Relaxed structures from a DFT study of these cases:
- tricarbonyl(trimethylenemethane)ruthenium adsorbed on a full inhibitor layer of trichloro(propyl)silane (bound by Si(nPr)Cl3 → SiC3H7Cl2* + Cl*; 1.7 per nm²) on bare TiN(100)
- the reaction Ru(tmm)(CO)3 → Ru(tmm)(CO)2* + CO* (Ru(tmm)(CO)3 = tricarbonyl(trimethylenemethane)ruthenium) at a full inhibitor layer of trichloro(propyl)silane (bound by Si(nPr)Cl3 → SiC3H7Cl2* + Cl*; 1.7 per nm²) on bare TiN(100)
- tricarbonyl(trimethylenemethane)ruthenium adsorbed on a full inhibitor layer of trichloro(propyl)silane (bound by Si(nPr)Cl3 → SiC3H7Cl2* + Cl*; 1.7 per nm²), less one molecule per cell, on bare TiN(100)
- the reaction Ru(tmm)(CO)3 → Ru(tmm)(CO)2* + CO* (Ru(tmm)(CO)3 = tricarbonyl(trimethylenemethane)ruthenium) at a full inhibitor layer of trichloro(propyl)silane (bound by Si(nPr)Cl3 → SiC3H7Cl2* + Cl*; 1.7 per nm²), less one molecule per cell, on bare TiN(100)

They can include metastable forms and reference structures, such as a clean host or a free molecule. Learned potentials proposed many of the starting structures, and made any amorphous part.

A slab (C13Cl6H20N80O3RuSi2Ti80), relaxed in r2SCAN+rVV10 with the first 80 atoms held:
205
Lattice="13.3585 0 0 0 13.3585 0 0 0 25" pbc="T T F"
N 0 0 6
N 6.679 0 6
Ti 4.676 0.668 6
Ti 11.355 0.668 6
N 2.672 1.336 6
N 9.351 1.336 6
Ti 0.668 2.004 6
Ti 7.347 2.004 6
N 5.343 2.672 6
N 12.023 2.672 6
Ti 3.34 3.34 6
Ti 10.019 3.34 6
N 1.336 4.008 6
N 8.015 4.008 6
Ti 6.011 4.676 6
Ti 12.691 4.676 6
N 4.008 5.343 6
N 10.687 5.343 6
Ti 2.004 6.011 6
Ti 8.683 6.011 6
N 0 6.679 6
N 6.679 6.679 6
Ti 4.676 7.347 6
Ti 11.355 7.347 6
N 2.672 8.015 6
N 9.351 8.015 6
Ti 0.668 8.683 6
Ti 7.347 8.683 6
N 5.343 9.351 6
N 12.023 9.351 6
Ti 3.34 10.019 6
Ti 10.019 10.019 6
N 1.336 10.687 6
N 8.015 10.687 6
Ti 6.011 11.355 6
Ti 12.691 11.355 6
N 4.008 12.023 6
N 10.687 12.023 6
Ti 2.004 12.691 6
Ti 8.683 12.691 6
Ti 0 0 8.112
Ti 6.679 0 8.112
N 4.676 0.668 8.112
N 11.355 0.668 8.112
Ti 2.672 1.336 8.112
Ti 9.351 1.336 8.112
N 0.668 2.004 8.112
N 7.347 2.004 8.112
Ti 5.343 2.672 8.112
Ti 12.023 2.672 8.112
N 3.34 3.34 8.112
N 10.019 3.34 8.112
Ti 1.336 4.008 8.112
Ti 8.015 4.008 8.112
N 6.011 4.676 8.112
N 12.691 4.676 8.112
Ti 4.008 5.343 8.112
Ti 10.687 5.343 8.112
N 2.004 6.011 8.112
N 8.683 6.011 8.112
Ti 0 6.679 8.112
Ti 6.679 6.679 8.112
N 4.676 7.347 8.112
N 11.355 7.347 8.112
Ti 2.672 8.015 8.112
Ti 9.351 8.015 8.112
N 0.668 8.683 8.112
N 7.347 8.683 8.112
Ti 5.343 9.351 8.112
Ti 12.023 9.351 8.112
N 3.34 10.019 8.112
N 10.019 10.019 8.112
Ti 1.336 10.687 8.112
Ti 8.015 10.687 8.112
N 6.011 11.355 8.112
N 12.691 11.355 8.112
Ti 4.008 12.023 8.112
Ti 10.687 12.023 8.112
N 2.004 12.691 8.112
N 8.683 12.691 8.112
N 6.678 0.004 10.246
Ti 4.65 0.687 10.228
Ti 11.343 0.656 10.233
Ti 0.693 1.997 10.219
Ti 7.347 2.019 10.24
N 5.347 2.672 10.226
N 12.023 2.667 10.243
Ti 3.352 3.321 10.235
Ti 9.998 3.328 10.234
N 1.339 4.009 10.245
Ti 6.006 4.665 10.239
Ti 12.684 4.676 10.22
N 10.684 5.345 10.243
Ti 2.02 6.013 10.235
Ti 8.673 5.994 10.232
N 0.002 6.676 10.239
N 6.68 6.681 10.245
Ti 4.676 7.34 10.241
Ti 11.361 7.372 10.216
N 2.669 8.014 10.243
N 9.351 8.017 10.242
Ti 0.653 8.683 10.219
Ti 7.351 8.698 10.227
N 5.344 9.35 10.236
Ti 3.341 10.011 10.235
Ti 10.039 10.037 10.232
N 1.334 10.691 10.244
Ti 12.668 11.336 10.229
Ti 6.011 11.355 10.227
N 4.009 12.023 10.246
N 10.691 12.025 10.224
Ti 2.019 12.707 10.227
Ti 8.709 12.685 10.227
N 0 13.353 10.249
N 2.67 1.336 10.27
N 9.348 1.333 10.252
N 8.009 4.007 10.256
N 4.01 5.337 10.255
N 12.023 9.351 10.269
N 8.021 10.692 10.251
Ti 0.012 0.005 12.244
Ti 12.017 2.673 12.231
Ti 1.336 4.006 12.24
Ti 10.682 5.34 12.232
Ti 13.352 6.676 12.234
Ti 9.36 8.021 12.233
Ti 5.338 9.353 12.235
Ti 1.328 10.682 12.231
Ti 6.681 13.356 12.231
N 11.372 0.677 12.348
Ti 9.345 1.342 12.317
N 0.649 2.009 12.335
N 7.347 1.993 12.345
Ti 5.34 2.642 12.327
N 3.329 3.344 12.316
Ti 8.012 4.017 12.325
N 6.015 4.694 12.302
Ti 4.012 5.354 12.312
Ti 6.697 6.698 12.265
N 11.349 7.328 12.327
Ti 2.661 8.005 12.268
N 0.672 8.678 12.32
N 7.353 8.695 12.346
N 10.018 10.009 12.324
Ti 8.005 10.689 12.304
N 6.014 11.357 12.346
Ti 4.01 12.033 12.273
Ti 10.712 12.016 12.325
N 1.997 12.677 12.348
N 8.668 12.695 12.29
N 4.683 0.657 12.351
N 10.025 3.343 12.382
N 12.687 4.674 12.379
N 1.994 6.003 12.369
N 8.692 6.024 12.368
N 4.677 7.354 12.369
N 3.334 10.018 12.37
N 12.705 11.358 12.351
Ti 2.662 1.336 12.456
Ti 12.028 9.338 12.456
O 2.42 7.951 14.694
Cl 2.587 1.392 14.817
O 6.813 7.249 14.771
Cl 12.041 9.205 14.819
O 4.385 11.792 14.762
Si 10.065 12.221 14.849
Cl 9.29 0.94 14.947
Si 5.514 3.292 14.85
Cl 7.584 4.077 14.982
Cl 4.279 5.121 14.984
Cl 8.202 11.038 14.99
H 12.872 12.815 14.969
C 6.086 8.022 15.214
C 3.311 8.384 15.285
C 4.65 10.786 15.257
H 5.578 0.619 15.769
C 13.112 12.642 16.027
H 0.035 11.59 16.108
Ru 4.822 9.104 16.162
H 0.613 13.266 16.269
C 5.292 2.601 16.58
C 10.69 12.077 16.62
C 5.848 1.176 16.675
H 6.941 1.206 16.702
H 11.636 0.655 16.79
H 4.211 2.589 16.753
H 10.94 11.022 16.771
C 11.91 12.961 16.909
H 5.743 3.256 17.333
H 9.863 12.32 17.296
H 4.223 0.325 17.815
H 7.177 9.088 17.78
C 6.272 9.682 17.787
C 5.309 0.429 17.887
H 5.768 7.061 17.91
C 4.897 7.704 17.908
H 6.405 10.752 17.875
C 3.877 9.882 18.038
H 5.745 12.789 17.964
H 12.196 12.839 17.959
H 3.947 7.22 18.097
H 3.948 10.957 18.142
C 5.052 9.088 18.233
H 2.909 9.441 18.242
H 5.534 0.962 18.814

A slab (C13Cl6H20N80O3RuSi2Ti80), relaxed in r2SCAN+rVV10 with the first 80 atoms held:
205
Lattice="13.3585 0 0 0 13.3585 0 0 0 25" pbc="T T F"
N 0 0 6
N 6.679 0 6
Ti 4.676 0.668 6
Ti 11.355 0.668 6
N 2.672 1.336 6
N 9.351 1.336 6
Ti 0.668 2.004 6
Ti 7.347 2.004 6
N 5.343 2.672 6
N 12.023 2.672 6
Ti 3.34 3.34 6
Ti 10.019 3.34 6
N 1.336 4.008 6
N 8.015 4.008 6
Ti 6.011 4.676 6
Ti 12.691 4.676 6
N 4.008 5.343 6
N 10.687 5.343 6
Ti 2.004 6.011 6
Ti 8.683 6.011 6
N 0 6.679 6
N 6.679 6.679 6
Ti 4.676 7.347 6
Ti 11.355 7.347 6
N 2.672 8.015 6
N 9.351 8.015 6
Ti 0.668 8.683 6
Ti 7.347 8.683 6
N 5.343 9.351 6
N 12.023 9.351 6
Ti 3.34 10.019 6
Ti 10.019 10.019 6
N 1.336 10.687 6
N 8.015 10.687 6
Ti 6.011 11.355 6
Ti 12.691 11.355 6
N 4.008 12.023 6
N 10.687 12.023 6
Ti 2.004 12.691 6
Ti 8.683 12.691 6
Ti 0 0 8.112
Ti 6.679 0 8.112
N 4.676 0.668 8.112
N 11.355 0.668 8.112
Ti 2.672 1.336 8.112
Ti 9.351 1.336 8.112
N 0.668 2.004 8.112
N 7.347 2.004 8.112
Ti 5.343 2.672 8.112
Ti 12.023 2.672 8.112
N 3.34 3.34 8.112
N 10.019 3.34 8.112
Ti 1.336 4.008 8.112
Ti 8.015 4.008 8.112
N 6.011 4.676 8.112
N 12.691 4.676 8.112
Ti 4.008 5.343 8.112
Ti 10.687 5.343 8.112
N 2.004 6.011 8.112
N 8.683 6.011 8.112
Ti 0 6.679 8.112
Ti 6.679 6.679 8.112
N 4.676 7.347 8.112
N 11.355 7.347 8.112
Ti 2.672 8.015 8.112
Ti 9.351 8.015 8.112
N 0.668 8.683 8.112
N 7.347 8.683 8.112
Ti 5.343 9.351 8.112
Ti 12.023 9.351 8.112
N 3.34 10.019 8.112
N 10.019 10.019 8.112
Ti 1.336 10.687 8.112
Ti 8.015 10.687 8.112
N 6.011 11.355 8.112
N 12.691 11.355 8.112
Ti 4.008 12.023 8.112
Ti 10.687 12.023 8.112
N 2.004 12.691 8.112
N 8.683 12.691 8.112
N 6.678 0.004 10.247
Ti 4.648 0.685 10.229
Ti 11.343 0.657 10.233
Ti 0.692 1.996 10.221
Ti 7.347 2.018 10.24
N 5.345 2.669 10.229
N 12.023 2.667 10.242
Ti 3.351 3.323 10.235
Ti 9.999 3.329 10.233
N 1.338 4.009 10.246
Ti 6.004 4.656 10.227
Ti 12.684 4.677 10.221
N 10.686 5.346 10.242
Ti 2.02 6.014 10.235
Ti 8.681 5.991 10.225
N 0.001 6.676 10.241
N 6.68 6.68 10.241
Ti 4.667 7.341 10.23
Ti 11.359 7.375 10.219
N 2.669 8.016 10.24
N 9.35 8.017 10.245
Ti 0.659 8.681 10.221
Ti 7.355 8.701 10.229
N 5.345 9.35 10.24
Ti 3.341 10.014 10.235
Ti 10.038 10.035 10.235
N 1.335 10.691 10.245
Ti 12.668 11.337 10.231
Ti 6.008 11.358 10.227
N 4.008 12.024 10.24
N 10.69 12.024 10.226
Ti 2.02 12.707 10.233
Ti 8.707 12.679 10.228
N 2.67 1.338 10.272
N 9.347 1.332 10.251
N 8.01 4.006 10.251
N 4.009 5.337 10.251
N 12.025 9.352 10.27
N 8.02 10.69 10.252
N 0 13.352 10.251
Ti 0.008 0.005 12.249
Ti 6.682 -0.001 12.232
Ti 12.016 2.674 12.23
Ti 1.336 4.007 12.241
Ti 10.684 5.34 12.232
Ti 6.687 6.689 12.232
Ti 13.354 6.678 12.235
Ti 9.357 8.021 12.239
Ti 5.345 9.349 12.229
Ti 1.33 10.681 12.232
N 4.684 0.664 12.346
N 11.368 0.676 12.343
Ti 9.343 1.346 12.314
N 0.648 2.01 12.339
N 7.347 1.994 12.346
Ti 5.342 2.648 12.331
N 3.331 3.348 12.316
Ti 8.015 4.017 12.321
N 6.016 4.694 12.285
Ti 4.01 5.355 12.309
N 11.349 7.33 12.336
Ti 2.67 8 12.276
N 0.678 8.678 12.316
N 10.019 10.006 12.333
Ti 7.999 10.684 12.309
Ti 4.011 12.037 12.281
Ti 10.704 12.012 12.326
N 8.665 12.695 12.289
N 10.025 3.344 12.381
N 12.687 4.675 12.379
N 1.995 6.002 12.367
N 8.688 6.023 12.363
N 4.685 7.354 12.363
N 7.347 8.68 12.382
N 3.34 10.016 12.368
N 6.013 11.355 12.35
N 12.703 11.361 12.353
N 1.995 12.68 12.356
Ti 2.662 1.341 12.453
Ti 12.033 9.339 12.451
O 2.564 7.96 14.601
O 4.169 11.985 14.601
Cl 2.617 1.465 14.828
Cl 12.154 9.218 14.828
Si 10.02 12.233 14.836
H 12.36 0.411 14.878
Cl 9.274 0.958 14.943
Si 5.525 3.342 14.857
Cl 7.602 4.146 14.949
Cl 4.343 5.203 14.965
Cl 8.162 11.056 14.991
H 13.172 12.261 15.333
C 2.935 8.673 15.43
C 3.973 11.225 15.446
C 12.835 13.233 15.711
H 0.352 0.456 16
H 5.308 0.635 16.081
H 6.923 1.229 16.423
C 5.358 2.714 16.621
H 11.086 11.044 16.631
C 10.713 12.072 16.576
Ru 3.513 9.911 16.727
C 5.882 1.282 16.754
H 4.294 2.749 16.876
H 0.679 10.148 16.887
C 11.846 13.067 16.864
C 5.27 9.161 17.02
H 1.438 11.825 16.964
H 11.417 0.686 17.104
O 6.302 8.716 17.213
C 1.503 10.773 17.214
H 5.886 3.39 17.302
H 9.909 12.165 17.312
H 12.386 12.741 17.759
C 5.782 0.758 18.182
H 1.69 8.308 18.223
H 6.098 13.072 18.248
C 2.288 10.39 18.345
H 3.396 12.255 18.343
H 4.755 0.829 18.549
C 2.49 8.984 18.5
C 3.446 11.198 18.57
H 6.411 1.343 18.856
H 3.176 8.633 19.26
H 4.156 10.903 19.332

A slab (C13Cl6H20N80O3RuSi2Ti80), relaxed in r2SCAN+rVV10 with the first 80 atoms held:
205
Lattice="13.3585 0 0 0 13.3585 0 0 0 25" pbc="T T F"
N 0 0 6
N 6.679 0 6
Ti 4.676 0.668 6
Ti 11.355 0.668 6
N 2.672 1.336 6
N 9.351 1.336 6
Ti 0.668 2.004 6
Ti 7.347 2.004 6
N 5.343 2.672 6
N 12.023 2.672 6
Ti 3.34 3.34 6
Ti 10.019 3.34 6
N 1.336 4.008 6
N 8.015 4.008 6
Ti 6.011 4.676 6
Ti 12.691 4.676 6
N 4.008 5.343 6
N 10.687 5.343 6
Ti 2.004 6.011 6
Ti 8.683 6.011 6
N 0 6.679 6
N 6.679 6.679 6
Ti 4.676 7.347 6
Ti 11.355 7.347 6
N 2.672 8.015 6
N 9.351 8.015 6
Ti 0.668 8.683 6
Ti 7.347 8.683 6
N 5.343 9.351 6
N 12.023 9.351 6
Ti 3.34 10.019 6
Ti 10.019 10.019 6
N 1.336 10.687 6
N 8.015 10.687 6
Ti 6.011 11.355 6
Ti 12.691 11.355 6
N 4.008 12.023 6
N 10.687 12.023 6
Ti 2.004 12.691 6
Ti 8.683 12.691 6
Ti 0 0 8.112
Ti 6.679 0 8.112
N 4.676 0.668 8.112
N 11.355 0.668 8.112
Ti 2.672 1.336 8.112
Ti 9.351 1.336 8.112
N 0.668 2.004 8.112
N 7.347 2.004 8.112
Ti 5.343 2.672 8.112
Ti 12.023 2.672 8.112
N 3.34 3.34 8.112
N 10.019 3.34 8.112
Ti 1.336 4.008 8.112
Ti 8.015 4.008 8.112
N 6.011 4.676 8.112
N 12.691 4.676 8.112
Ti 4.008 5.343 8.112
Ti 10.687 5.343 8.112
N 2.004 6.011 8.112
N 8.683 6.011 8.112
Ti 0 6.679 8.112
Ti 6.679 6.679 8.112
N 4.676 7.347 8.112
N 11.355 7.347 8.112
Ti 2.672 8.015 8.112
Ti 9.351 8.015 8.112
N 0.668 8.683 8.112
N 7.347 8.683 8.112
Ti 5.343 9.351 8.112
Ti 12.023 9.351 8.112
N 3.34 10.019 8.112
N 10.019 10.019 8.112
Ti 1.336 10.687 8.112
Ti 8.015 10.687 8.112
N 6.011 11.355 8.112
N 12.691 11.355 8.112
Ti 4.008 12.023 8.112
Ti 10.687 12.023 8.112
N 2.004 12.691 8.112
N 8.683 12.691 8.112
N 6.675 0.001 10.245
Ti 4.652 0.695 10.223
Ti 11.348 0.665 10.247
Ti 7.347 2.011 10.233
N 5.343 2.67 10.235
Ti 10.015 3.335 10.231
N 1.334 4.008 10.239
N 8.014 4.003 10.241
Ti 6.002 4.651 10.213
N 10.692 5.346 10.23
Ti 8.696 5.989 10.231
N 6.686 6.678 10.238
Ti 4.675 7.347 10.209
Ti 11.362 7.362 10.221
N 2.665 8.01 10.244
N 9.351 8.016 10.246
Ti 0.646 8.677 10.22
Ti 7.353 8.701 10.222
N 5.344 9.352 10.234
Ti 3.34 10.022 10.215
Ti 10.038 10.032 10.233
N 1.331 10.689 10.24
N 8.021 10.686 10.244
Ti 12.667 11.336 10.219
Ti 6.018 11.353 10.224
N 4.008 12.029 10.24
N 10.69 12.025 10.228
Ti 2.003 12.713 10.215
Ti 8.704 12.671 10.218
N 13.356 0.005 10.255
N 2.667 1.339 10.278
N 9.348 1.33 10.251
Ti 0.695 2.033 10.264
N 12.026 2.671 10.268
Ti 3.333 3.327 10.265
Ti 12.69 4.67 10.256
N 4.009 5.34 10.253
Ti 2.003 5.977 10.266
N 0.001 6.67 10.26
N 12.023 9.35 10.265
Ti 6.699 6.686 12.233
Ti 2.673 8.021 12.233
Ti 9.347 8.017 12.246
Ti 5.342 9.351 12.227
Ti 1.327 10.676 12.229
Ti 4.004 12.021 12.235
Ti 6.672 13.353 12.233
Ti 0.012 0.006 12.252
N 4.691 0.655 12.339
Ti 9.32 1.318 12.301
N 7.345 1.988 12.331
Ti 11.984 2.653 12.294
N 3.371 3.332 12.341
N 10 3.331 12.334
Ti 8.029 4.009 12.302
N 6.033 4.691 12.255
Ti 10.667 5.347 12.278
Ti 4.047 5.396 12.294
N 8.673 6.02 12.344
Ti 0.006 6.698 12.279
N 4.681 7.372 12.33
N 11.355 7.361 12.289
N 0.681 8.684 12.347
N 10.016 10.005 12.308
Ti 7.997 10.674 12.306
N 12.701 11.363 12.337
Ti 10.706 12.021 12.333
N 1.996 12.665 12.319
N 8.66 12.678 12.268
N 11.355 0.667 12.378
N 0.653 1.987 12.376
Ti 5.341 2.671 12.353
Ti 1.39 3.999 12.367
N 2.019 6.048 12.38
N 7.343 8.678 12.368
N 3.338 10.021 12.376
N 6.001 11.357 12.367
Ti 2.677 1.3 12.466
N 12.674 4.68 12.46
Ti 12.021 9.347 12.46
C 1.999 4.106 14.421
H 11.574 2.022 14.638
C 10.671 6.075 14.628
Ru 12.192 4.909 14.73
Cl 2.716 1.048 14.824
Cl 12.017 9.348 14.8
Cl 8.914 0.694 14.946
Si 5.667 3.519 14.86
Cl 7.814 4.023 14.928
Cl 4.985 5.617 14.921
Cl 8.203 10.782 14.932
Si 9.955 12.105 14.853
H 12.626 13.177 15.022
C 11.184 2.937 15.091
H 10.11 3.017 15.098
O 9.885 6.813 15.058
C 0.044 6.303 15.204
O 2.54 4.229 15.413
H 0.415 2.558 15.498
O 0.825 6.988 15.694
H 5.655 0.886 16.02
C 13.334 3.389 16.04
H 13.273 11.899 16.044
C 12.883 12.919 16.061
C 11.931 3.451 16.192
H 0.325 0.231 16.373
C 5.349 2.943 16.614
C 10.557 12.016 16.635
H 4.259 2.926 16.723
H 0.605 3.87 16.777
C 11.439 4.655 16.776
H 10.37 4.811 16.848
H 10.922 10.996 16.785
H 11.25 0.686 16.908
C 5.909 1.539 16.864
H 7 1.581 16.901
C 11.659 13.031 16.964
H 5.737 3.664 17.341
H 9.693 12.155 17.293
H 12.044 5.156 17.522
H 11.971 12.888 18.003
H 4.281 0.816 18.09
C 5.366 0.922 18.147
H 5.793 13.291 18.324
H 5.597 1.549 19.011

A slab (C13Cl6H20N80O3RuSi2Ti80), relaxed in r2SCAN+rVV10 with the first 80 atoms held:
205
Lattice="13.3585 0 0 0 13.3585 0 0 0 25" pbc="T T F"
N 0 0 6
N 6.679 0 6
Ti 4.676 0.668 6
Ti 11.355 0.668 6
N 2.672 1.336 6
N 9.351 1.336 6
Ti 0.668 2.004 6
Ti 7.347 2.004 6
N 5.343 2.672 6
N 12.023 2.672 6
Ti 3.34 3.34 6
Ti 10.019 3.34 6
N 1.336 4.008 6
N 8.015 4.008 6
Ti 6.011 4.676 6
Ti 12.691 4.676 6
N 4.008 5.343 6
N 10.687 5.343 6
Ti 2.004 6.011 6
Ti 8.683 6.011 6
N 0 6.679 6
N 6.679 6.679 6
Ti 4.676 7.347 6
Ti 11.355 7.347 6
N 2.672 8.015 6
N 9.351 8.015 6
Ti 0.668 8.683 6
Ti 7.347 8.683 6
N 5.343 9.351 6
N 12.023 9.351 6
Ti 3.34 10.019 6
Ti 10.019 10.019 6
N 1.336 10.687 6
N 8.015 10.687 6
Ti 6.011 11.355 6
Ti 12.691 11.355 6
N 4.008 12.023 6
N 10.687 12.023 6
Ti 2.004 12.691 6
Ti 8.683 12.691 6
Ti 0 0 8.112
Ti 6.679 0 8.112
N 4.676 0.668 8.112
N 11.355 0.668 8.112
Ti 2.672 1.336 8.112
Ti 9.351 1.336 8.112
N 0.668 2.004 8.112
N 7.347 2.004 8.112
Ti 5.343 2.672 8.112
Ti 12.023 2.672 8.112
N 3.34 3.34 8.112
N 10.019 3.34 8.112
Ti 1.336 4.008 8.112
Ti 8.015 4.008 8.112
N 6.011 4.676 8.112
N 12.691 4.676 8.112
Ti 4.008 5.343 8.112
Ti 10.687 5.343 8.112
N 2.004 6.011 8.112
N 8.683 6.011 8.112
Ti 0 6.679 8.112
Ti 6.679 6.679 8.112
N 4.676 7.347 8.112
N 11.355 7.347 8.112
Ti 2.672 8.015 8.112
Ti 9.351 8.015 8.112
N 0.668 8.683 8.112
N 7.347 8.683 8.112
Ti 5.343 9.351 8.112
Ti 12.023 9.351 8.112
N 3.34 10.019 8.112
N 10.019 10.019 8.112
Ti 1.336 10.687 8.112
Ti 8.015 10.687 8.112
N 6.011 11.355 8.112
N 12.691 11.355 8.112
Ti 4.008 12.023 8.112
Ti 10.687 12.023 8.112
N 2.004 12.691 8.112
N 8.683 12.691 8.112
N 6.679 0.003 10.245
Ti 4.655 0.691 10.218
Ti 11.346 0.666 10.241
Ti 0.687 2.01 10.248
Ti 7.349 2.018 10.239
N 5.345 2.669 10.226
Ti 3.347 3.324 10.247
Ti 10.013 3.332 10.248
Ti 6 4.654 10.224
Ti 12.681 4.678 10.221
N 10.688 5.347 10.244
Ti 2.011 5.999 10.242
Ti 8.69 5.988 10.234
N 0.003 6.674 10.235
N 6.684 6.677 10.239
Ti 4.675 7.338 10.224
Ti 11.364 7.367 10.222
N 2.668 8.012 10.245
N 9.349 8.017 10.246
Ti 0.646 8.676 10.221
Ti 7.35 8.703 10.223
N 5.344 9.349 10.239
Ti 3.343 10.014 10.219
Ti 10.035 10.036 10.23
N 1.333 10.687 10.239
N 8.021 10.69 10.249
Ti 12.668 11.338 10.221
Ti 6.018 11.352 10.225
N 4.009 12.024 10.238
N 10.69 12.027 10.224
Ti 2.008 12.707 10.211
Ti 8.706 12.68 10.223
N 13.356 13.356 10.248
N 2.67 1.336 10.268
N 9.348 1.334 10.254
N 12.025 2.672 10.258
N 1.336 4.009 10.264
N 8.012 4.006 10.254
N 4.008 5.336 10.254
N 12.021 9.353 10.266
Ti 6.696 6.685 12.231
Ti 2.678 8.019 12.238
Ti 9.348 8.026 12.239
Ti 5.342 9.349 12.234
Ti 1.327 10.668 12.229
Ti 4.002 12.019 12.233
Ti 0.019 13.353 12.243
Ti 6.675 13.355 12.232
N 4.694 0.649 12.322
Ti 9.332 1.34 12.322
N 7.345 1.991 12.341
Ti 11.992 2.64 12.284
Ti 5.336 2.653 12.331
Ti 1.378 3.986 12.291
Ti 8.02 4.013 12.326
N 6.018 4.694 12.281
Ti 4.016 5.369 12.317
Ti 10.658 5.354 12.273
Ti 0.015 6.714 12.26
N 11.347 7.358 12.293
N 10.01 10.013 12.307
Ti 7.999 10.684 12.31
N 12.702 11.359 12.339
Ti 10.707 12.027 12.323
N 1.997 12.661 12.316
N 8.663 12.69 12.28
N 11.367 0.67 12.364
Ti 2.682 1.302 12.435
N 0.666 1.993 12.359
N 3.333 3.334 12.358
N 10.015 3.34 12.378
N 12.689 4.688 12.367
N 2.015 6.016 12.361
N 8.679 6.028 12.368
N 4.682 7.358 12.364
N 0.679 8.687 12.351
N 7.345 8.683 12.375
N 3.34 10.017 12.378
N 6.002 11.358 12.367
Ti 12.015 9.347 12.461
H 12.469 2.026 14.528
Ru 12.597 5 14.505
H 1.4 2.986 14.565
Cl 2.8 1.017 14.807
Si 5.55 3.346 14.849
C 10.902 5.831 14.85
C 0.287 6.569 14.834
Cl 11.89 9.306 14.804
Si 10.023 12.186 14.845
Cl 9.189 0.895 14.932
H 12.709 12.991 14.862
Cl 7.623 4.114 14.957
Cl 4.396 5.233 14.954
Cl 8.189 10.98 14.966
C 12.13 2.879 15.119
C 1.019 3.805 15.17
O 10.033 6.344 15.406
O 1.038 7.263 15.368
H 11.144 2.766 15.551
H 1.78 4.398 15.664
H 5.715 0.681 15.91
C 13.148 3.559 15.87
H 13.337 11.708 15.882
C 13.027 12.755 15.889
H 0.532 0.019 16.116
C 5.309 2.695 16.587
C 10.663 12.083 16.611
H 4.224 2.62 16.722
C 12.689 4.625 16.691
H 11.569 0.677 16.823
C 5.954 1.317 16.772
H 7.042 1.422 16.783
H 10.927 11.035 16.779
C 11.878 12.987 16.865
H 11.709 4.556 17.148
H 0.054 5.25 17.198
H 5.679 3.411 17.328
H 9.845 12.329 17.296
H 12.24 12.82 17.884
H 4.405 0.446 18.004
C 5.482 0.622 18.043
C 1.838 2.312 18.167
H 5.976 13.016 18.175
O 1.257 1.365 18.356
H 5.691 1.233 18.924
